Relaxed crystal structures

Ag2ZnSnS3 (P4/nmm), relaxed in r2SCAN+rVV10:
{"group": "P4/nmm", "origin": 2, "cell": {"a": 4.882, "c": 12.524}, "sites": [["Ag", "4f", 0.75, 0.25, 0.1127], ["Zn", "2c", 0.25, 0.25, 0.2828], ["Sn", "2c", 0.25, 0.25, 0.5775], ["S", "2c", 0.25, 0.25, 0.0876], ["S", "4f", 0.75, 0.25, 0.3268]]}

Ag2ZnSnS3 (Pm), relaxed in r2SCAN+rVV10:
{"group": "Pm", "cell": {"a": 6.251, "b": 3.722, "c": 61.365, "beta": 89.13}, "sites": [["Zn", "1a", 0, 0, 0.002], ["S", "1a", 0.3859, 0, 0.0007], ["Zn", "1b", 0.494, 0.5, 0.0198], ["S", "1b", 0.8705, 0.5, 0.0199], ["Zn", "1b", -0.006, 0.5, 0.0558], ["S", "1b", 0.3654, 0.5, 0.0553], ["Zn", "1a", 0.4896, 0, 0.074], ["S", "1a", 0.8617, 0, 0.0737], ["Zn", "1a", -0.016, 0, 0.1095], ["S", "1a", 0.356, 0, 0.1093], ["Zn", "1b", 0.4806, 0.5, 0.128], ["S", "1b", 0.8525, 0.5, 0.1273], ["Zn", "1b", -0.0262, 0.5, 0.1631], ["S", "1b", 0.3462, 0.5, 0.1633], ["Zn", "1a", 0.4722, 0, 0.1819], ["S", "1a", 0.8436, 0, 0.1808], ["Zn", "1a", -0.041, 0, 0.2169], ["S", "1a", 0.3374, 0, 0.2178], ["Zn", "1b", 0.4988, 0.5, 0.2317], ["S", "1b", 0.852, 0.5, 0.2351], ["S", "1b", 0.4347, 0.5, 0.2769], ["S", "1a", 0.9428, 0, 0.2778], ["Sn", "1b", 0.7738, 0.5, 0.3009], ["Sn", "1a", 0.2668, 0, 0.3019], ["S", "1b", 0.1027, 0.5, 0.3257], ["S", "1a", 0.6009, 0, 0.3247], ["S", "1b", 0.431, 0.5, 0.3746], ["S", "1a", 0.9302, 0, 0.3746], ["Sn", "1b", 0.7609, 0.5, 0.3985], ["Sn", "1a", 0.261, 0, 0.3984], ["S", "1b", 0.0916, 0.5, 0.4223], ["S", "1a", 0.5911, 0, 0.4223], ["S", "1b", 0.4196, 0.5, 0.4717], ["S", "1a", 0.9196, 0, 0.4717], ["Sn", "1b", 0.7499, 0.5, 0.4956], ["Sn", "1a", 0.2499, 0, 0.4956], ["S", "1b", 0.0803, 0.5, 0.5194], ["S", "1a", 0.5803, 0, 0.5194], ["S", "1b", 0.4084, 0.5, 0.5688], ["S", "1a", 0.9083, 0, 0.5688], ["Sn", "1b", 0.7389, 0.5, 0.5927], ["Sn", "1a", 0.2388, 0, 0.5927], ["S", "1b", 0.0692, 0.5, 0.6165], ["S", "1a", 0.5693, 0, 0.6166], ["S", "1b", 0.4009, 0.5, 0.6661], ["S", "1a", 0.9073, 0, 0.6663], ["Sn", "1b", 0.7366, 0.5, 0.6896], ["Sn", "1a", 0.24, 0, 0.6899], ["S", "1b", 0.0703, 0.5, 0.7143], ["S", "1a", 0.5612, 0, 0.7161], ["Ag", "1b", 0.4754, 0.5, 0.7487], ["Ag", "1b", 0.9718, 0.5, 0.753], ["Ag", "1a", 0.2295, 0, 0.7745], ["Ag", "1a", 0.7111, 0, 0.7746], ["Ag", "1b", 0.4658, 0.5, 0.7983], ["Ag", "1b", 0.9647, 0.5, 0.7984], ["Ag", "1a", 0.2115, 0, 0.8227], ["Ag", "1a", 0.7111, 0, 0.8228], ["Ag", "1b", 0.4573, 0.5, 0.8464], ["Ag", "1b", 0.9582, 0.5, 0.8464], ["Ag", "1a", 0.2043, 0, 0.8707], ["Ag", "1a", 0.7039, 0, 0.8706], ["Ag", "1b", 0.4512, 0.5, 0.8943], ["Ag", "1b", 0.9496, 0.5, 0.8945], ["Ag", "1a", 0.1955, 0, 0.9185], ["Ag", "1a", 0.6978, 0, 0.9188], ["Ag", "1b", 0.4504, 0.5, 0.9421], ["Ag", "1b", 0.9332, 0.5, 0.9434], ["Ag", "1a", 0.1868, 0, 0.9641], ["Ag", "1a", 0.6948, 0, 0.9683]]}

Ag2ZnSnS3 (Cm), relaxed in r2SCAN+rVV10:
{"group": "Cm", "cell": {"a": 11.89, "b": 3.779, "c": 6.644, "beta": 100.37}, "sites": [["Sn", "2a", 0.885, 0, 0.1], ["Zn", "2a", 0.6419, 0, 0.4331], ["Ag", "2a", 0.3933, 0, 0.7382], ["Ag", "2a", 0.0648, 0, 0.901], ["S", "2a", 0.6808, 0, 0.1082], ["S", "2a", 0.4363, 0, 0.3591], ["S", "2a", 0.1823, 0, 0.6246]]}

Ag2ZnSnS3 (Ama2), relaxed in r2SCAN+rVV10:
{"group": "Ama2", "cell": {"a": 7.583, "b": 7.538, "c": 10.294}, "sites": [["Ag", "4a", 0, 0, 0.045], ["Zn", "4a", 0, 0.5, -0.0075], ["S", "4b", 0.25, 0.4979, 0.1213], ["Sn", "4b", 0.25, 0.1991, 0.2243], ["Ag", "4b", 0.25, 0.8271, 0.2145], ["S", "8c", 0.0001, 0.2553, 0.3731]]}

Ag2ZnSnS3 (I-42m), relaxed in r2SCAN+rVV10:
{"group": "I-42m", "cell": {"a": 10.745, "c": 10.154}, "sites": [["Ag", "4e", 0, 0, 0.189], ["Ag", "8f", 0.1931, 0, 0], ["Ag", "4d", 0, 0.5, 0.25], ["Zn", "8g", 0.2453, 0, 0.5], ["Sn", "8i", 0.281, 0.281, 0.282], ["S", "8i", 0.1222, 0.1222, 0.3619], ["S", "16j", 0.3628, 0.1324, 0.1153]]}

Ag3Zn3Sn2S6 (I-43m), relaxed in r2SCAN+rVV10:
{"group": "I-43m", "cell": {"a": 10.496}, "sites": [["Ag", "12e", 0.1896, 0, 0], ["Zn", "12d", 0.25, 0.5, 0], ["Sn", "8c", 0.2154, 0.2154, 0.2154], ["S", "24g", 0.1229, 0.1229, 0.6337]]}

Ag2ZnSnS3 (P21), relaxed in r2SCAN+rVV10:
{"group": "P2_1", "cell": {"a": 6.337, "b": 6.23, "c": 7.627, "beta": 89.84}, "sites": [["Ag", "2a", 0.4404, 0.0304, 0.9963], ["Zn", "2a", 0.3273, 0.0756, 0.4997], ["Sn", "2a", 0.2022, 0.5616, 0.1955], ["Ag", "2a", 0.1937, 0.555, 0.8163], ["S", "2a", 0.326, 0.4508, 0.495], ["S", "2a", 0.1876, 0.9576, 0.2401], ["S", "2a", 0.1728, 0.9684, 0.7583]]}

Ag2ZnSnS3 (P1), relaxed in r2SCAN+rVV10:
{"group": "P1", "cell": {"a": 10.143, "b": 10.097, "c": 9.308, "alpha": 71.12, "beta": 72.3, "gamma": 110.35}, "sites": [["Ag", "1a", 0.2, 0.12, 0.02], ["Ag", "1a", 0.8072, 0.9268, 1.0027], ["Ag", "1a", 0.903, 0.1155, 0.156], ["Ag", "1a", 0.1057, 0.9534, 0.8443], ["Ag", "1a", 0.9265, 0.8253, 0.2212], ["Ag", "1a", 0.0821, 0.2355, 0.8], ["Ag", "1a", 0.4158, 0.5441, 0.2166], ["Ag", "1a", 0.6548, 0.6181, 0.7591], ["Ag", "1a", 0.414, 0.0618, 0.351], ["Ag", "1a", 0.521, 0.3663, 0.105], ["Sn", "1a", 0.0231, 0.0179, 0.5567], ["Sn", "1a", 0.1891, 0.4937, 0.9213], ["Sn", "1a", 0.2896, 0.8611, 0.1049], ["Sn", "1a", 0.5521, 0.7562, 0.3943], ["Sn", "1a", 0.5439, 0.3408, 0.5568], ["Zn", "1a", 0.8201, 0.5038, 0.0695], ["Zn", "1a", 0.7003, 0.2321, 0.8779], ["Zn", "1a", 0.0478, 0.6426, 0.6128], ["Zn", "1a", 0.5926, 0.9805, 0.6715], ["Zn", "1a", 0.957, 0.38, 0.4099], ["S", "1a", 0.2377, 0.1809, 0.2539], ["S", "1a", 0.8505, 0.1193, 0.4478], ["S", "1a", 0.9271, 0.7763, 0.5086], ["S", "1a", 0.5202, 0.3185, 0.8295], ["S", "1a", 0.8152, 0.5096, 0.3263], ["S", "1a", 0.7188, 0.2383, 0.1177], ["S", "1a", 0.0739, 0.6763, 0.8412], ["S", "1a", 0.5888, 0.9666, 0.9263], ["S", "1a", 0.9578, 0.3814, 0.6559], ["S", "1a", 0.3678, 0.4449, 0.5236], ["S", "1a", 0.6996, 0.6576, 0.0025], ["S", "1a", 0.4139, 0.0656, 0.6209], ["S", "1a", 0.3134, 0.7863, 0.3829], ["S", "1a", 0.2016, 0.5645, 0.1606], ["S", "1a", 0.4758, 0.7234, 0.6972]]}

Ag2ZnSnS3 (Pm), relaxed in r2SCAN+rVV10:
{"group": "Pm", "cell": {"a": 6.501, "b": 3.747, "c": 58.691, "beta": 87.42}, "sites": [["S", "1a", 0, 0, 0], ["S", "1b", 0.498, 0.5, 0.0017], ["Zn", "1a", 0.6627, 0, 0.014], ["Zn", "1b", 0.1563, 0.5, 0.015], ["S", "1a", 0.643, 0, 0.0541], ["S", "1b", 0.1402, 0.5, 0.0546], ["Zn", "1a", 0.3048, 0, 0.0675], ["Zn", "1b", 0.8014, 0.5, 0.0678], ["S", "1a", 0.2875, 0, 0.1075], ["S", "1b", 0.7867, 0.5, 0.1077], ["Zn", "1a", -0.051, 0, 0.1209], ["Zn", "1b", 0.4481, 0.5, 0.121], ["S", "1a", -0.0674, 0, 0.1608], ["S", "1b", 0.4323, 0.5, 0.1609], ["Zn", "1a", 0.5941, 0, 0.1742], ["Zn", "1b", 0.0938, 0.5, 0.1743], ["S", "1a", 0.578, 0, 0.2142], ["S", "1b", 0.0779, 0.5, 0.2143], ["Zn", "1a", -0.0944, 0, 0.2275], ["Zn", "1b", 0.4057, 0.5, 0.2275], ["S", "1a", -0.113, 0, 0.2674], ["S", "1b", 0.3871, 0.5, 0.2674], ["Sn", "1a", 0.544, 0, 0.2935], ["Sn", "1b", 0.044, 0.5, 0.2935], ["S", "1a", 0.2014, 0, 0.3175], ["S", "1b", 0.7014, 0.5, 0.3174], ["S", "1a", -0.1525, 0, 0.3689], ["S", "1b", 0.3475, 0.5, 0.3689], ["Sn", "1a", 0.5043, 0, 0.3934], ["Sn", "1b", 0.0042, 0.5, 0.3934], ["S", "1a", 0.161, 0, 0.4178], ["S", "1b", 0.661, 0.5, 0.4178], ["S", "1a", -0.1927, 0, 0.4684], ["S", "1b", 0.3073, 0.5, 0.4684], ["Sn", "1a", 0.4641, 0, 0.4928], ["Sn", "1b", -0.036, 0.5, 0.4928], ["S", "1a", 0.1208, 0, 0.5172], ["S", "1b", 0.6208, 0.5, 0.5172], ["S", "1a", -0.233, 0, 0.5678], ["S", "1b", 0.2674, 0.5, 0.5678], ["Sn", "1a", 0.4239, 0, 0.5923], ["Sn", "1b", -0.0759, 0.5, 0.5923], ["S", "1a", 0.0809, 0, 0.6167], ["S", "1b", 0.5806, 0.5, 0.6168], ["S", "1a", -0.2692, 0, 0.6679], ["S", "1b", 0.2211, 0.5, 0.6677], ["Sn", "1a", 0.3816, 0, 0.6916], ["Sn", "1b", -0.1187, 0.5, 0.6921], ["S", "1a", 0.038, 0, 0.7196], ["S", "1b", 0.5449, 0.5, 0.7191], ["Ag", "1b", 0.5883, 0.5, 0.7809], ["Ag", "1a", 0.6811, 0, 0.7462], ["Ag", "1b", 0.0033, 0.5, 0.756], ["Ag", "1a", 0.2932, 0, 0.7693], ["Ag", "1b", 0.7743, 0.5, 0.8271], ["Ag", "1a", -0.1155, 0, 0.791], ["Ag", "1b", 0.1779, 0.5, 0.8035], ["Ag", "1a", 0.4771, 0, 0.8156], ["Ag", "1b", 0.9578, 0.5, 0.8741], ["Ag", "1a", 0.0677, 0, 0.8385], ["Ag", "1b", 0.3642, 0.5, 0.8501], ["Ag", "1a", 0.6618, 0, 0.8622], ["Ag", "1a", 0.2511, 0, 0.8853], ["Ag", "1b", 0.5487, 0.5, 0.8966], ["Ag", "1a", 0.8467, 0, 0.9094], ["Ag", "1b", 0.1392, 0.5, 0.9216], ["Ag", "1a", 0.4386, 0, 0.9309], ["Ag", "1b", 0.7318, 0.5, 0.9438], ["Ag", "1a", 0.0224, 0, 0.9567], ["Ag", "1b", 0.3374, 0.5, 0.9647]]}

Ag2ZnSnS3 (C2), relaxed in r2SCAN+rVV10:
{"group": "C2", "cell": {"a": 10.73, "b": 10.464, "c": 5.153, "beta": 90.29}, "sites": [["Ag", "2a", 0, 0.053, 0], ["Ag", "2b", 0, 0.2003, 0.5], ["Zn", "2a", 0, 0.4903, 0], ["Zn", "2b", 0, 0.7516, 0.5], ["Sn", "4c", 0.2269, 0.224, 0.0633], ["Ag", "4c", 0.1999, 0.0298, 0.4052], ["S", "4c", 0.1281, 0.6191, 0.2555], ["S", "4c", 0.1286, 0.3667, 0.747], ["S", "4c", 0.1226, 0.8804, 0.7489]]}

Ag2ZnSnS3 (Cc), relaxed in r2SCAN+rVV10:
{"group": "Cc", "cell": {"a": 10.314, "b": 7.556, "c": 7.6, "beta": 90.56}, "sites": [["Ag", "4a", 0.04, 0.0129, 0.053], ["Zn", "4a", 0.9957, 0.5051, 0.0108], ["S", "4a", 0.124, 0.4991, 0.2625], ["Sn", "4a", 0.2275, 0.2011, 0.2536], ["Ag", "4a", 0.2152, 0.8286, 0.2683], ["S", "4a", 0.3788, 0.262, 0.0108], ["S", "4a", 0.3709, 0.2453, 0.5116]]}

Ag2ZnSnS3 (P1), relaxed in r2SCAN+rVV10:
{"group": "P1", "cell": {"a": 9.182, "b": 9.184, "c": 9.174, "alpha": 109.88, "beta": 109.1, "gamma": 110.52}, "sites": [["Ag", "1a", 0, 0.19, 0.19], ["Ag", "1a", -0.0106, 0.8063, 0.7959], ["Ag", "1a", 0.2046, 0.019, 0.1733], ["Ag", "1a", 0.79, -0.0109, 0.8043], ["Ag", "1a", 0.163, 0.1913, -0.0277], ["Ag", "1a", 0.8198, 0.8103, 0.003], ["Ag", "1a", 0.5914, 0.5913, 0.6003], ["Ag", "1a", 0.2107, 0.7247, 0.471], ["Sn", "1a", 0.4144, -0.007, -0.0323], ["Sn", "1a", -0.027, 0.4108, -0.0366], ["Sn", "1a", -0.0101, -0.0182, 0.4085], ["Sn", "1a", 0.4818, 0.7328, 0.2234], ["Zn", "1a", 0.4853, 0.2389, 0.7202], ["Zn", "1a", 0.7321, 0.4853, 0.2244], ["Zn", "1a", 0.2236, 0.4745, 0.7061], ["Zn", "1a", 0.7309, 0.2499, 0.474], ["S", "1a", 0.4728, 0.4727, 0.2276], ["S", "1a", 0.4863, 0.248, 0.4761], ["S", "1a", 0.2517, 0.4763, 0.4749], ["S", "1a", 0.2282, 0.2291, 0.7284], ["S", "1a", 0.2191, 0.7437, 0.204], ["S", "1a", 0.7369, 0.2329, 0.2194], ["S", "1a", 0.4981, 0.7464, -0.0325], ["S", "1a", 0.7469, 0.5032, -0.018], ["S", "1a", 0.5055, 0.0022, 0.7431], ["S", "1a", 0.7482, 0.003, 0.4945], ["S", "1a", -0.0107, 0.5004, 0.7337], ["S", "1a", -0.0421, 0.746, 0.4917]]}

Ag2ZnSnS3 (C2), relaxed in r2SCAN+rVV10:
{"group": "C2", "cell": {"a": 11.713, "b": 5.527, "c": 9.93, "beta": 112.52}, "sites": [["Ag", "4c", 0.277, 0, 0.9689], ["Ag", "2a", 0, 0.7645, 0], ["Ag", "2b", 0, -0.1436, 0.5], ["Zn", "4c", 0.2614, -0.1538, 0.3647], ["Sn", "4c", 0.5042, -0.1105, 0.1962], ["S", "4c", 0.3612, 0.078, 0.5694], ["S", "4c", 0.3811, 0.6046, 0.2796], ["S", "4c", 0.3489, 0.581, 0.8394]]}

Ag2ZnSnS3 (C2/c), relaxed in r2SCAN+rVV10:
{"group": "C2/c", "cell": {"a": 11.855, "b": 5.777, "c": 18.916, "beta": 107.29}, "sites": [["Ag", "4a", 0, 0, 0], ["Ag", "4b", 0, 0.5, 0], ["Ag", "4c", 0.25, 0.25, 0], ["Ag", "4e", 0, 0.7379, 0.25], ["Zn", "8f", 0.1685, 0.3063, 0.1882], ["Sn", "8f", 0.1748, 0.2091, 0.4041], ["S", "8f", 0.0043, 0.4956, 0.8683], ["S", "8f", 0.1667, 0.043, 0.2792], ["S", "8f", 0.1836, 0.0523, 0.0938]]}

Ag2ZnSnS3 (Ima2), relaxed in r2SCAN+rVV10:
{"group": "Ima2", "cell": {"a": 7.585, "b": 7.502, "c": 10.329}, "sites": [["Ag", "4a", 0, 0, 0.045], ["Zn", "4a", 0, 0.5, 0.993], ["S", "4b", 0.25, 0.502, 0.1218], ["Sn", "4b", 0.25, 0.2015, 0.2265], ["Ag", "4b", 0.25, 0.8307, 0.214], ["S", "8c", -0.0039, 0.2556, 0.3727]]}

Ag2ZnSnS3 (P21), relaxed in r2SCAN+rVV10:
{"group": "P2_1", "cell": {"a": 7.376, "b": 5.17, "c": 7.934, "beta": 103.26}, "sites": [["Ag", "2a", 0.0401, 0, 0.4102], ["Ag", "2a", 0.423, 0.9684, 0.3982], ["Zn", "2a", 0.3396, 0.9149, 0.8612], ["Sn", "2a", 0.1694, 0.3469, 0.1775], ["S", "2a", 0.0875, 0.1857, 0.8651], ["S", "2a", 0.2754, 0.7004, 0.6019], ["S", "2a", 0.4002, 0.6752, 0.1189]]}
